Relaxed crystal structures

HgC4F6 (P-1), relaxed in optB86b-vdW:
{"group": "P-1", "cell": {"a": 4.907, "b": 5.794, "c": 6.704, "alpha": 105.16, "beta": 108.91, "gamma": 107.7}, "sites": [["Hg", "1a", 0, 0, 0], ["C", "2i", 0.1918, 0.3246, 0.7364], ["C", "2i", 0.2098, 0.1305, 0.8047], ["F", "2i", 0.0265, 0.4577, 0.7852], ["F", "2i", 0.3312, 0.4115, 0.6138], ["F", "2i", 0.3855, 0.0102, 0.7358]]}

Cs3Cd2F7 (I4/mmm), relaxed in optB86b-vdW:
{"group": "I4/mmm", "cell": {"a": 4.493, "c": 23.594}, "sites": [["Cs", "2a", 0, 0, 0], ["Cs", "4e", 0, 0, 0.1855], ["Cd", "4e", 0, 0, 0.4046], ["F", "2b", 0, 0, 0.5], ["F", "4e", 0, 0, 0.3105], ["F", "8g", 0, 0.5, 0.0945]]}

NaBiPd2F8 (I422), relaxed in optB86b-vdW:
{"group": "I422", "cell": {"a": 5.613, "c": 10.622}, "sites": [["Na", "2a", 0, 0, 0], ["Bi", "2b", 0, 0, 0.5], ["Pd", "4d", 0, 0.5, 0.25], ["F", "16k", 0.1721, 0.3204, 0.6155]]}

La(CN2)F (Cmcm), relaxed in optB86b-vdW:
{"group": "Cmcm", "cell": {"a": 3.86, "b": 8.736, "c": 7.797}, "sites": [["La", "4c", 0, 0.2769, 0.25], ["C", "4a", 0, 0, 0], ["N", "8f", 0, 0.1328, 0.5524], ["F", "4c", 0, 0.581, 0.25]]}

Rb2PdCl3F (Amm2), relaxed in optB86b-vdW:
{"group": "Amm2", "cell": {"a": 4.088, "b": 9.037, "c": 10.464}, "sites": [["Rb", "4d", 0, 0.2172, 0], ["Pd", "2b", 0.5, 0, 0.2514], ["Cl", "2b", 0.5, 0, 0.4689], ["Cl", "4e", 0.5, 0.2571, 0.2489], ["F", "2b", 0.5, 0, 0.0562]]}
